Relaxed structures from a DFT study of Si on Co's site at the basal ⟨a⟩ edge dislocation in Co (P63/mmc)

They can include metastable forms and reference structures, such as a clean host or a free molecule. Learned potentials proposed many of the starting structures, and made any amorphous part.

The defect in the dipole's cell (Co743Si, net moment 1231.9 μB), relaxed in RPBE with the first 502 atoms held:
744
Lattice="39.1538 0 0 0.0682 24.4975 2.1788 0 0 8.7151" pbc="T T T"
Co 9.427 5.296 0.511
Co 12.111 5.293 0.528
Co 6.728 5.303 0.561
Co 14.832 5.261 0.603
Co 19.924 0.987 0.742
Co 17.309 1.12 0.718
Co 14.694 1.227 0.691
Co 6.795 1.272 0.68
Co 9.428 1.291 0.673
Co 12.07 1.279 0.676
Co 25.227 4.828 0.71
Co 22.678 4.904 0.705
Co 20.113 5.01 0.694
Co 17.511 5.135 0.667
Co 25.126 0.775 0.777
Co 22.529 0.862 0.76
Co 5.88 9.446 0.857
Co 10.704 9.447 0.927
Co 8.297 9.457 0.914
Co 13.114 9.45 0.887
Co 8.098 3.301 1.234
Co 10.758 3.294 1.22
Co 16.056 3.208 1.316
Co 13.414 3.287 1.257
Co 24.245 15.09 1.342
Co 23.881 2.838 1.432
Co 21.295 2.939 1.408
Co 18.688 3.068 1.37
Co 24.046 6.899 1.417
Co 21.556 6.989 1.432
Co 24.162 10.996 1.392
Co 21.711 11.099 1.433
Co 21.816 15.221 1.413
Co 19.091 7.109 1.463
Co 16.668 7.256 1.538
Co 19.27 11.233 1.478
Co 16.831 11.371 1.524
Co 19.377 15.364 1.459
Co 2.073 15.455 1.482
Co 4.541 15.55 1.504
Co 16.923 15.485 1.489
Co 7.018 15.61 1.521
Co 9.498 15.634 1.53
Co 11.977 15.621 1.527
Co 14.454 15.571 1.511
Co 7.053 11.51 1.598
Co 9.497 11.519 1.625
Co 11.937 11.513 1.614
Co 14.385 11.471 1.573
Co 7.105 7.394 1.748
Co 14.284 7.38 1.679
Co 9.499 7.357 1.81
Co 11.901 7.366 1.789
Co 29.078 17.145 2.542
Co 26.68 17.123 2.584
Co 31.478 17.118 2.581
Co 8.084 5.301 2.708
Co 10.768 5.293 2.689
Co 13.466 5.29 2.739
Co 26.629 12.991 2.748
Co 24.3 17.139 2.715
Co 33.857 17.119 2.71
Co 16.184 5.202 2.819
Co 24.104 8.946 2.848
Co 24.179 13.047 2.793
Co 21.736 13.16 2.842
Co 21.909 17.282 2.842
Co 36.248 17.255 2.838
Co 23.828 0.813 2.948
Co 21.228 0.921 2.93
Co 18.617 1.054 2.909
Co 5.487 1.244 2.867
Co 16.001 1.18 2.883
Co 8.109 1.286 2.854
Co 10.75 1.288 2.852
Co 13.384 1.26 2.861
Co 23.953 4.862 2.887
Co 21.398 4.954 2.88
Co 18.818 5.07 2.862
Co 21.639 9.041 2.872
Co 19.189 9.169 2.905
Co 19.297 13.301 2.887
Co 16.854 13.429 2.932
Co 19.474 17.422 2.902
Co 38.682 17.392 2.898
Co 2 17.507 2.923
Co 17 17.535 2.927
Co 4.494 17.596 2.936
Co 14.507 17.618 2.94
Co 6.996 17.656 2.944
Co 9.501 17.681 2.947
Co 12.005 17.668 2.946
Co 1.774 21.559 2.94
Co 17.234 21.588 2.938
Co 4.356 21.657 2.92
Co 6.929 21.723 2.91
Co 12.077 21.736 2.91
Co 14.652 21.68 2.919
Co 9.502 21.751 2.907
Co 26.424 0.747 2.964
Co 16.754 9.315 2.956
Co 14.325 9.43 3.032
Co 4.591 13.5 2.958
Co 14.402 13.522 2.971
Co 7.047 13.562 2.987
Co 9.499 13.581 2.998
Co 11.949 13.57 2.994
Co 22.46 21.324 3.022
Co 35.703 21.3 3.024
Co 38.328 21.434 2.974
Co 19.834 21.465 2.972
Co 9.501 9.449 3.107
Co 7.091 9.462 3.068
Co 11.908 9.45 3.091
Co 25.101 21.222 3.082
Co 27.752 21.205 3.129
Co 30.413 21.201 3.13
Co 33.064 21.208 3.083
Co 6.774 3.299 3.437
Co 9.428 3.297 3.399
Co 12.088 3.293 3.412
Co 27.871 15.05 3.433
Co 17.375 3.14 3.523
Co 14.736 3.26 3.465
Co 25.459 15.054 3.483
Co 25.169 2.801 3.617
Co 22.59 2.884 3.6
Co 19.995 3.001 3.57
Co 22.799 6.94 3.602
Co 20.319 7.046 3.622
Co 22.936 11.042 3.591
Co 25.389 10.961 3.555
Co 20.49 11.164 3.634
Co 23.031 15.149 3.56
Co 20.598 15.294 3.617
Co 3.142 19.59 3.646
Co 15.861 19.616 3.647
Co 5.689 19.667 3.643
Co 8.231 19.712 3.642
Co 10.772 19.718 3.642
Co 13.314 19.685 3.644
Co 21.213 23.411 3.63
Co 18.601 23.545 3.607
Co 3.012 23.633 3.595
Co 5.606 23.722 3.579
Co 13.402 23.739 3.573
Co 15.998 23.662 3.589
Co 8.2 23.768 3.565
Co 10.802 23.773 3.561
Co 17.873 7.18 3.671
Co 18.051 11.304 3.68
Co 15.61 11.429 3.727
Co 18.152 15.428 3.654
Co 3.305 15.506 3.672
Co 15.69 15.533 3.68
Co 5.779 15.585 3.692
Co 8.258 15.627 3.706
Co 10.738 15.632 3.709
Co 13.216 15.601 3.699
Co 34.491 19.244 3.732
Co 23.664 19.266 3.73
Co 21.01 19.397 3.677
Co 37.147 19.369 3.677
Co 0.583 19.487 3.654
Co 18.421 19.517 3.656
Co 26.449 23.228 3.676
Co 29.087 23.209 3.681
Co 23.829 23.294 3.657
Co 15.473 7.331 3.782
Co 5.828 11.487 3.755
Co 8.277 11.519 3.794
Co 10.717 11.517 3.803
Co 13.16 11.499 3.775
Co 26.388 19.205 3.81
Co 29.078 19.205 3.846
Co 31.767 19.197 3.812
Co 13.095 7.382 3.925
Co 8.299 7.373 3.97
Co 10.701 7.354 3.988
Co 27.876 17.14 4.731
Co 30.28 17.137 4.73
Co 25.489 17.111 4.819
Co 32.668 17.101 4.815
Co 6.728 5.302 4.919
Co 9.427 5.296 4.868
Co 12.111 5.294 4.886
Co 25.404 13.011 4.948
Co 14.694 1.227 5.049
Co 6.795 1.272 5.037
Co 9.428 1.291 5.031
Co 12.07 1.279 5.034
Co 17.511 5.135 5.024
Co 14.831 5.261 4.96
Co 25.342 8.911 5.017
Co 22.87 8.989 5.038
Co 22.956 13.097 4.997
Co 20.517 13.23 5.044
Co 23.109 17.205 4.966
Co 35.048 17.182 4.961
Co 25.126 0.775 5.135
Co 22.529 0.862 5.118
Co 19.924 0.987 5.099
Co 17.309 1.12 5.075
Co 25.227 4.828 5.067
Co 22.678 4.904 5.063
Co 20.113 5.01 5.052
Co 20.412 9.102 5.065
Co 17.97 9.241 5.106
Co 18.077 13.368 5.088
Co 15.628 13.481 5.131
Co 37.459 17.326 5.054
Co 20.697 17.355 5.057
Co 0.76 17.452 5.092
Co 18.241 17.482 5.096
Co 3.245 17.555 5.109
Co 5.744 17.63 5.119
Co 13.257 17.647 5.123
Co 15.755 17.58 5.113
Co 8.248 17.673 5.125
Co 10.753 17.679 5.126
Co 0.477 21.499 5.134
Co 18.531 21.53 5.132
Co 3.067 21.612 5.108
Co 15.941 21.639 5.106
Co 5.642 21.695 5.093
Co 8.215 21.742 5.087
Co 10.789 21.749 5.087
Co 13.364 21.713 5.092
Co 5.88 9.446 5.214
Co 15.539 9.382 5.171
Co 13.114 9.45 5.245
Co 5.819 13.536 5.153
Co 8.274 13.576 5.174
Co 10.724 13.579 5.176
Co 13.175 13.552 5.164
Co 34.384 21.243 5.232
Co 23.78 21.263 5.231
Co 21.144 21.395 5.174
Co 37.018 21.367 5.176
Co 10.704 9.447 5.285
Co 8.297 9.457 5.272
Co 26.425 21.207 5.288
Co 29.083 21.204 5.315
Co 31.741 21.198 5.289
Co 8.099 3.301 5.591
Co 10.759 3.294 5.577
Co 13.414 3.287 5.615
Co 26.667 15.046 5.632
Co 29.075 15.052 5.604
Co 18.688 3.068 5.727
Co 16.056 3.208 5.674
Co 24.162 10.996 5.749
Co 24.245 15.089 5.7
Co 6.902 23.75 5.75
Co 9.5 23.775 5.739
Co 12.103 23.761 5.744
Co 23.881 2.838 5.789
Co 21.295 2.939 5.766
Co 24.046 6.899 5.774
Co 21.556 6.989 5.789
Co 19.091 7.109 5.82
Co 21.711 11.099 5.791
Co 19.27 11.233 5.835
Co 21.816 15.221 5.771
Co 19.377 15.364 5.816
Co 2.073 15.455 5.839
Co 16.923 15.485 5.847
Co 38.447 19.429 5.842
Co 1.865 19.542 5.828
Co 19.71 19.459 5.843
Co 4.416 19.633 5.823
Co 17.138 19.57 5.829
Co 6.96 19.694 5.821
Co 9.501 19.72 5.82
Co 12.043 19.706 5.822
Co 14.587 19.655 5.824
Co 22.522 23.348 5.822
Co 25.137 23.254 5.847
Co 19.906 23.478 5.797
Co 17.298 23.608 5.777
Co 4.309 23.683 5.766
Co 14.7 23.706 5.76
Co 16.668 7.256 5.895
Co 16.831 11.371 5.882
Co 14.385 11.471 5.93
Co 4.541 15.55 5.861
Co 7.018 15.61 5.879
Co 9.498 15.634 5.888
Co 11.977 15.621 5.884
Co 14.454 15.571 5.869
Co 22.325 19.331 5.877
Co 35.831 19.305 5.878
Co 27.766 23.214 5.859
Co 14.284 7.38 6.036
Co 7.053 11.51 5.956
Co 9.497 11.519 5.982
Co 11.937 11.513 5.972
Co 25.026 19.218 5.951
Co 27.737 19.205 6.015
Co 30.42 19.202 6.016
Co 33.129 19.204 5.953
Co 7.105 7.393 6.106
Co 11.901 7.366 6.147
Co 9.498 7.357 6.167
Co 26.68 17.123 6.941
Co 29.078 17.146 6.9
Co 31.477 17.117 6.939
Co 10.768 5.293 7.047
Co 8.084 5.301 7.065
Co 13.467 5.29 7.097
Co 26.629 12.991 7.106
Co 24.3 17.137 7.073
Co 33.857 17.12 7.067
Co 5.487 1.244 7.225
Co 16.001 1.18 7.24
Co 8.109 1.286 7.211
Co 10.75 1.288 7.21
Co 13.385 1.26 7.218
Co 23.953 4.862 7.244
Co 21.398 4.954 7.237
Co 18.818 5.07 7.22
Co 16.184 5.202 7.176
Co 24.104 8.946 7.205
Co 21.639 9.041 7.229
Co 24.179 13.047 7.151
Co 21.736 13.16 7.199
Co 19.297 13.3 7.245
Co 21.909 17.282 7.2
Co 36.248 17.255 7.195
Co 26.424 0.747 7.322
Co 23.828 0.813 7.305
Co 21.228 0.921 7.288
Co 18.617 1.054 7.266
Co 19.189 9.169 7.262
Co 16.754 9.314 7.314
Co 16.854 13.429 7.289
Co 4.591 13.5 7.315
Co 14.402 13.522 7.328
Co 7.047 13.562 7.345
Co 19.474 17.422 7.259
Co 38.682 17.392 7.256
Co 2 17.507 7.28
Co 17.001 17.535 7.285
Co 4.494 17.596 7.293
Co 14.507 17.618 7.297
Co 6.996 17.656 7.302
Co 9.501 17.681 7.305
Co 12.005 17.668 7.304
Co 38.328 21.434 7.332
Co 19.834 21.465 7.33
Co 1.774 21.558 7.298
Co 17.234 21.588 7.296
Co 4.356 21.658 7.278
Co 6.929 21.723 7.268
Co 12.077 21.736 7.267
Co 14.652 21.68 7.276
Co 9.502 21.751 7.265
Co 14.325 9.43 7.389
Co 7.091 9.461 7.426
Co 11.908 9.45 7.449
Co 9.499 13.581 7.356
Co 11.949 13.57 7.351
Co 25.101 21.222 7.439
Co 33.064 21.208 7.441
Co 22.461 21.324 7.38
Co 35.703 21.3 7.382
Co 9.501 9.449 7.464
Co 27.753 21.205 7.486
Co 30.413 21.201 7.487
Co 6.773 3.299 7.794
Co 9.428 3.296 7.756
Co 12.088 3.293 7.769
Co 14.736 3.26 7.823
Co 25.459 15.055 7.841
Co 27.871 15.051 7.79
Co 19.995 3.001 7.927
Co 17.375 3.14 7.881
Co 22.936 11.042 7.948
Co 25.389 10.961 7.912
Co 23.031 15.149 7.917
Co 5.605 23.722 7.937
Co 13.402 23.739 7.93
Co 15.998 23.662 7.947
Co 8.2 23.768 7.922
Co 10.802 23.773 7.919
Co 25.169 2.801 7.975
Co 22.59 2.884 7.958
Co 22.799 6.94 7.959
Co 20.319 7.046 7.98
Co 17.873 7.18 8.028
Co 20.49 11.164 7.992
Co 18.051 11.304 8.037
Co 20.598 15.294 7.975
Co 18.152 15.428 8.011
Co 3.305 15.506 8.03
Co 15.69 15.532 8.037
Co 5.779 15.585 8.049
Co 21.01 19.397 8.035
Co 37.147 19.368 8.035
Co 0.583 19.487 8.012
Co 18.421 19.517 8.013
Co 3.142 19.59 8.003
Co 15.861 19.616 8.005
Co 5.689 19.667 8
Co 8.231 19.712 7.999
Co 10.772 19.718 8
Co 13.314 19.685 8.001
Co 26.449 23.228 8.033
Co 29.087 23.209 8.039
Co 23.829 23.294 8.014
Co 21.214 23.411 7.987
Co 18.601 23.545 7.965
Co 3.012 23.633 7.953
Co 15.473 7.33 8.139
Co 15.61 11.429 8.085
Co 5.828 11.487 8.112
Co 13.16 11.5 8.132
Co 8.258 15.627 8.063
Co 10.738 15.632 8.067
Co 13.216 15.601 8.056
Co 34.491 19.245 8.09
Co 23.664 19.265 8.088
Co 8.276 11.519 8.152
Co 10.717 11.517 8.16
Co 26.389 19.205 8.168
Co 29.079 19.205 8.204
Co 31.768 19.196 8.169
Co 8.298 7.372 8.327
Co 10.701 7.354 8.346
Co 13.095 7.382 8.282
Co 27.876 17.14 9.089
Co 30.281 17.137 9.088
Co 25.489 17.112 9.176
Co 32.668 17.101 9.172
Co 25.404 13.012 9.306
Co 23.109 17.205 9.323
Co 35.048 17.182 9.318
Co 25.342 8.911 9.374
Co 22.87 8.989 9.395
Co 20.412 9.102 9.423
Co 22.956 13.097 9.354
Co 20.517 13.23 9.401
Co 18.077 13.368 9.446
Co 37.459 17.326 9.411
Co 20.697 17.355 9.415
Co 0.76 17.452 9.449
Co 5.642 21.695 9.45
Co 8.215 21.742 9.444
Co 10.789 21.749 9.444
Co 13.364 21.713 9.449
Co 17.97 9.241 9.464
Co 15.539 9.382 9.529
Co 5.819 13.536 9.511
Co 15.628 13.481 9.489
Co 8.274 13.576 9.531
Co 10.724 13.579 9.534
Co 13.175 13.551 9.521
Co 18.241 17.482 9.453
Co 3.245 17.555 9.466
Co 5.744 17.63 9.477
Co 13.257 17.647 9.48
Co 15.755 17.58 9.471
Co 8.248 17.673 9.482
Co 10.753 17.679 9.484
Co 21.144 21.395 9.532
Co 37.018 21.367 9.533
Co 0.477 21.499 9.492
Co 18.531 21.53 9.49
Co 3.066 21.612 9.465
Co 15.941 21.639 9.463
Co 26.425 21.207 9.645
Co 31.741 21.198 9.647
Co 34.384 21.243 9.589
Co 23.78 21.263 9.588
Co 29.083 21.204 9.672
Co 26.667 15.047 9.99
Co 29.075 15.052 9.961
Co 17.298 23.608 10.134
Co 4.309 23.683 10.124
Co 6.902 23.75 10.108
Co 14.7 23.706 10.117
Co 9.5 23.776 10.097
Co 12.103 23.761 10.102
Co 22.325 19.33 10.234
Co 35.831 19.305 10.236
Co 38.447 19.429 10.2
Co 1.865 19.542 10.185
Co 19.71 19.459 10.2
Co 4.416 19.632 10.18
Co 17.138 19.57 10.187
Co 6.96 19.694 10.178
Co 9.501 19.72 10.178
Co 12.043 19.706 10.179
Co 14.587 19.655 10.181
Co 27.766 23.214 10.216
Co 22.522 23.348 10.18
Co 25.137 23.254 10.204
Co 19.906 23.478 10.154
Co 25.026 19.219 10.308
Co 33.129 19.204 10.31
Co 27.738 19.205 10.373
Co 30.42 19.201 10.373
Co 4.012 5.226 0.641
Co 38.114 0.956 0.746
Co 1.569 1.085 0.725
Co 4.181 1.202 0.7
Co 27.77 4.786 0.712
Co 30.311 4.782 0.713
Co 32.847 4.814 0.715
Co 35.398 4.873 0.705
Co 37.959 4.981 0.707
Co 1.379 5.1 0.685
Co 27.724 0.731 0.791
Co 30.327 0.726 0.792
Co 32.924 0.762 0.779
Co 35.516 0.838 0.763
Co 2.815 3.167 1.345
Co 5.452 3.277 1.287
Co 29.032 2.748 1.446
Co 26.457 2.774 1.443
Co 31.608 2.765 1.445
Co 34.183 2.827 1.438
Co 36.752 2.917 1.421
Co 0.196 3.032 1.39
Co 26.547 6.84 1.41
Co 29.052 6.818 1.406
Co 31.556 6.834 1.41
Co 34.058 6.886 1.413
Co 36.556 6.968 1.427
Co 39.034 7.077 1.449
Co 26.615 10.937 1.364
Co 29.065 10.919 1.356
Co 31.517 10.931 1.362
Co 33.974 10.976 1.389
Co 36.423 11.068 1.425
Co 36.335 15.194 1.408
Co 2.323 7.209 1.496
Co 38.871 11.201 1.464
Co 2.159 11.333 1.507
Co 38.774 15.332 1.452
Co 4.725 7.352 1.608
Co 4.602 11.448 1.552
Co 29.07 12.981 2.729
Co 31.512 12.983 2.746
Co 2.686 5.163 2.847
Co 5.365 5.279 2.782
Co 26.58 8.887 2.831
Co 29.059 8.865 2.824
Co 31.539 8.879 2.831
Co 34.017 8.931 2.844
Co 33.962 13.029 2.79
Co 36.408 13.133 2.835
Co 34.219 0.796 2.95
Co 36.815 0.895 2.934
Co 0.264 1.021 2.915
Co 2.875 1.147 2.892
Co 26.499 4.803 2.89
Co 29.041 4.779 2.891
Co 31.583 4.796 2.892
Co 34.125 4.849 2.889
Co 36.672 4.933 2.886
Co 0.083 5.042 2.876
Co 36.488 9.018 2.865
Co 38.945 9.135 2.895
Co 2.233 9.27 2.934
Co 38.848 13.267 2.879
Co 2.139 13.396 2.918
Co 29.026 0.724 2.973
Co 31.627 0.739 2.966
Co 4.665 9.402 2.998
Co 30.278 15.047 3.431
Co 1.503 3.099 3.548
Co 4.133 3.231 3.495
Co 27.841 10.923 3.537
Co 30.29 10.92 3.535
Co 32.691 15.041 3.48
Co 27.744 2.756 3.624
Co 30.319 2.752 3.625
Co 32.893 2.791 3.621
Co 35.466 2.863 3.612
Co 38.05 2.972 3.586
Co 27.8 6.824 3.587
Co 30.307 6.821 3.587
Co 25.296 6.865 3.591
Co 32.82 6.856 3.589
Co 35.308 6.923 3.601
Co 37.786 7.02 3.615
Co 1.104 7.141 3.647
Co 32.744 10.948 3.552
Co 35.2 11.022 3.587
Co 37.65 11.133 3.624
Co 35.12 15.124 3.554
Co 37.553 15.264 3.611
Co 0.845 15.396 3.647
Co 36.956 23.383 3.635
Co 0.41 23.512 3.613
Co 3.529 7.281 3.722
Co 0.939 11.266 3.663
Co 3.38 11.396 3.708
Co 31.726 23.219 3.677
Co 34.343 23.275 3.66
Co 5.915 7.395 3.861
Co 27.85 12.982 4.913
Co 30.29 12.979 4.911
Co 32.737 12.997 4.945
Co 1.379 5.101 5.042
Co 4.011 5.226 4.999
Co 27.82 8.871 5.005
Co 30.298 8.868 5.004
Co 32.777 8.899 5.013
Co 35.254 8.975 5.027
Co 35.186 13.075 4.992
Co 37.627 13.199 5.036
Co 27.724 0.731 5.149
Co 30.327 0.727 5.15
Co 32.924 0.763 5.137
Co 35.516 0.842 5.122
Co 38.115 0.957 5.104
Co 1.569 1.086 5.083
Co 4.181 1.202 5.058
Co 27.77 4.786 5.07
Co 30.311 4.782 5.07
Co 32.852 4.821 5.067
Co 35.398 4.882 5.06
Co 37.954 4.988 5.058
Co 37.719 9.071 5.056
Co 1.014 9.201 5.09
Co 3.45 9.339 5.141
Co 0.915 13.333 5.077
Co 3.364 13.452 5.117
Co 5.452 3.277 5.644
Co 31.483 15.038 5.63
Co 0.198 3.035 5.747
Co 2.816 3.167 5.702
Co 26.615 10.937 5.722
Co 29.065 10.918 5.714
Co 31.515 10.928 5.719
Co 33.97 10.975 5.748
Co 33.904 15.071 5.695
Co 29.031 2.749 5.805
Co 26.456 2.774 5.801
Co 31.605 2.767 5.802
Co 34.175 2.828 5.798
Co 36.76 2.918 5.78
Co 26.547 6.84 5.767
Co 29.053 6.818 5.766
Co 31.554 6.834 5.765
Co 34.062 6.886 5.769
Co 36.55 6.968 5.782
Co 39.034 7.077 5.806
Co 36.428 11.069 5.785
Co 38.873 11.198 5.822
Co 36.335 15.194 5.765
Co 38.774 15.331 5.81
Co 33.036 23.24 5.849
Co 35.649 23.325 5.826
Co 38.261 23.447 5.803
Co 1.712 23.574 5.782
Co 2.323 7.209 5.856
Co 2.16 11.333 5.864
Co 4.602 11.448 5.91
Co 30.409 23.209 5.859
Co 4.725 7.352 5.965
Co 5.365 5.279 7.139
Co 29.07 12.981 7.086
Co 31.512 12.981 7.103
Co 33.962 13.032 7.146
Co 2.875 1.148 7.249
Co 26.499 4.802 7.247
Co 31.582 4.797 7.248
Co 34.129 4.838 7.249
Co 36.671 4.92 7.244
Co 0.085 5.043 7.231
Co 2.682 5.163 7.206
Co 26.58 8.886 7.188
Co 29.061 8.864 7.182
Co 31.539 8.878 7.187
Co 34.021 8.945 7.203
Co 36.485 9.033 7.223
Co 36.408 13.136 7.193
Co 38.848 13.266 7.236
Co 29.026 0.724 7.33
Co 31.627 0.74 7.323
Co 34.219 0.793 7.307
Co 36.815 0.892 7.291
Co 0.263 1.021 7.273
Co 29.043 4.78 7.25
Co 38.945 9.133 7.251
Co 2.232 9.269 7.292
Co 2.139 13.396 7.276
Co 4.665 9.402 7.355
Co 30.278 15.046 7.789
Co 32.69 15.041 7.838
Co 38.049 2.976 7.94
Co 1.501 3.099 7.906
Co 4.132 3.231 7.853
Co 27.8 6.824 7.944
Co 30.317 6.822 7.945
Co 25.296 6.865 7.948
Co 27.841 10.923 7.894
Co 30.291 10.919 7.893
Co 32.744 10.944 7.907
Co 35.198 11.035 7.943
Co 35.119 15.128 7.912
Co 27.744 2.756 7.982
Co 30.321 2.753 7.983
Co 32.895 2.795 7.975
Co 35.467 2.853 7.965
Co 32.813 6.857 7.951
Si 35.308 6.923 7.957
Co 37.791 7.02 7.976
Co 1.094 7.142 8.004
Co 37.649 11.13 7.979
Co 0.938 11.265 8.021
Co 37.553 15.264 7.969
Co 0.845 15.396 8.004
Co 31.726 23.219 8.035
Co 34.343 23.275 8.017
Co 36.955 23.383 7.992
Co 0.411 23.512 7.971
Co 3.528 7.281 8.079
Co 3.38 11.396 8.066
Co 5.913 7.396 8.219
Co 27.85 12.983 9.27
Co 30.29 12.98 9.269
Co 32.737 12.998 9.302
Co 27.82 8.871 9.362
Co 30.297 8.869 9.362
Co 32.773 8.905 9.376
Co 35.254 8.986 9.387
Co 37.724 9.078 9.418
Co 1.015 9.202 9.449
Co 35.186 13.078 9.351
Co 37.627 13.2 9.393
Co 0.915 13.333 9.434
Co 3.45 9.339 9.498
Co 3.364 13.453 9.475
Co 31.483 15.038 9.987
Co 33.904 15.071 10.053
Co 1.712 23.575 10.14
Co 30.409 23.21 10.216
Co 33.036 23.24 10.207
Co 35.649 23.322 10.184
Co 38.261 23.446 10.16
